Relaxed crystal structures

PbRhTe (P21/c), relaxed in r2SCAN:
{"group": "P2_1/c", "cell": {"a": 6.879, "b": 6.731, "c": 6.91, "beta": 116.53}, "sites": [["Pb", "4e", 0.1422, 0.1533, 0.3775], ["Rh", "4e", 0.2872, 0.5089, 0.2911], ["Te", "4e", 0.3437, 0.6331, 0.6703]]}
